Relaxed structures: Fm-3m Ac(100) on Pm-3m SrZrO3(100)

1 cell of Ac(100) on 1 of SrZrO3(100), with [01-1] along [010]; the film is strained by +3.5% and +3.5% in the plane and −7.5% along its normal. The learned potential PET-MAD placed the film on the substrate, for up to three pairs of terminations. DFT then relaxed up to 6 Å on each side of the interface, with the rest of the substrate held and the rest of the film rigid, and the same atoms of each slab alone.

The interface (5 Ac, 15 O, 5 Sr and 5 Zr atoms), relaxed in r2SCAN+rVV10:
30
Lattice="4.1398 0 0 0 4.1398 0 0 0 44.8" pbc="T T F"
O 2.052 2.053 7.23
Sr 0.012 0.011 7.54
Zr 2.069 2.069 9.255
O 4.137 2.063 9.312
O 2.067 4.137 9.311
O 2.069 2.069 11.387
Sr 0 4.137 11.447
O 2.07 0 13.442
O 0 2.07 13.442
Zr 2.07 2.07 13.442
Sr 0 0 15.512
O 2.07 2.07 15.512
O 2.07 0 17.582
O 0 2.07 17.582
Zr 2.07 2.07 17.582
Sr 0 0 19.652
O 2.07 2.07 19.652
O 0.001 2.055 21.727
Zr 2.07 2.072 21.724
O 2.074 4.136 21.727
Sr 4.133 0.034 23.762
O 2.075 2.047 23.794
O 0.002 2.05 25.847
O 2.074 4.134 25.847
Zr 2.07 2.071 25.863
Ac 0 0.005 27.931
Ac 2.07 2.072 30.442
Ac 0.002 0.001 33.106
Ac 2.074 2.077 35.684
Ac 0.004 0.009 38.193

The slab of Pm-3m SrZrO3(100) alone (15 O, 5 Sr and 5 Zr atoms), relaxed in r2SCAN+rVV10:
25
Lattice="4.1398 0 0 0 4.1398 0 0 0 32" pbc="T T F"
O 2.052 2.053 6.744
Sr 0.012 0.011 7.055
Zr 2.069 2.069 8.769
O 4.137 2.063 8.826
O 2.067 4.137 8.825
O 2.069 2.069 10.901
Sr 0 4.137 10.961
O 2.07 0 12.956
O 0 2.07 12.956
Zr 2.07 2.07 12.956
Sr 0 0 15.026
O 2.07 2.07 15.026
O 2.07 0 17.096
O 0 2.07 17.096
Zr 2.07 2.07 17.096
Sr 0 0 19.166
O 2.07 2.07 19.166
O 0.002 2.042 21.21
Zr 2.07 2.068 21.212
O 2.075 4.132 21.215
O 2.074 2.063 23.304
Sr 4.138 0.026 23.424
O 0.002 2.073 25.239
O 2.074 0.004 25.253
Zr 2.069 2.081 25.256

The strained slab of Fm-3m Ac(100) alone (5 Ac atoms), relaxed in r2SCAN+rVV10:
5
Lattice="4.1398 0 0 0 4.1398 0 0 0 24" pbc="T T F"
Ac 0.005 4.122 6.72
Ac 2.075 2.053 9.317
Ac 0.005 4.123 11.995
Ac 2.077 2.059 14.573
Ac 0.006 4.131 17.082

The interface (5 Ac, 15 O, 5 Sr and 5 Zr atoms), relaxed in r2SCAN+rVV10:
30
Lattice="4.1398 0 0 0 4.1398 0 0 0 44.8" pbc="T T F"
O 0.002 2.064 6.978
Zr 2.068 2.065 6.964
O 2.075 4.136 6.977
Sr 4.132 4.134 8.798
O 2.075 2.068 8.918
O 0.004 2.07 11.004
Zr 2.071 2.069 11.009
O 2.084 4.139 11.006
Sr 0 0 13.055
O 2.07 2.07 13.055
O 2.07 0 15.125
O 0 2.07 15.125
Zr 2.07 2.07 15.125
Sr 0 0 17.195
O 2.07 2.07 17.195
O 2.07 0 19.265
O 0 2.07 19.265
Zr 2.07 2.07 19.265
Sr 4.092 0.022 21.28
O 2.107 2.052 21.33
O 0.011 2.067 23.389
Zr 2.071 2.076 23.424
O 2.093 4.139 23.387
Sr 4.134 0.024 25.211
O 2.094 2.042 25.494
Ac 2.078 2.07 27.98
Ac 0.009 0.002 30.61
Ac 2.08 2.071 33.294
Ac 0.012 0.007 35.871
Ac 2.081 2.079 38.38

The slab of Pm-3m SrZrO3(100) alone (15 O, 5 Sr and 5 Zr atoms), relaxed in r2SCAN+rVV10:
25
Lattice="4.1398 0 0 0 4.1398 0 0 0 32" pbc="T T F"
O 0.002 2.064 6.767
Zr 2.068 2.065 6.753
O 2.075 4.136 6.766
Sr 4.132 4.134 8.587
O 2.075 2.068 8.707
O 0.004 2.07 10.793
Zr 2.071 2.069 10.798
O 2.084 4.139 10.795
Sr 0 0 12.844
O 2.07 2.07 12.844
O 2.07 0 14.914
O 0 2.07 14.914
Zr 2.07 2.07 14.914
Sr 0 0 16.984
O 2.07 2.07 16.984
O 2.07 0 19.054
O 0 2.07 19.054
Zr 2.07 2.07 19.054
Sr 4.044 0.024 21.065
O 2.154 2.046 21.116
O 0.006 2.018 23.144
Zr 2.029 2.056 23.223
O 2.087 4.117 23.186
Sr 3.915 0.002 24.977
O 2.315 2.042 25.247
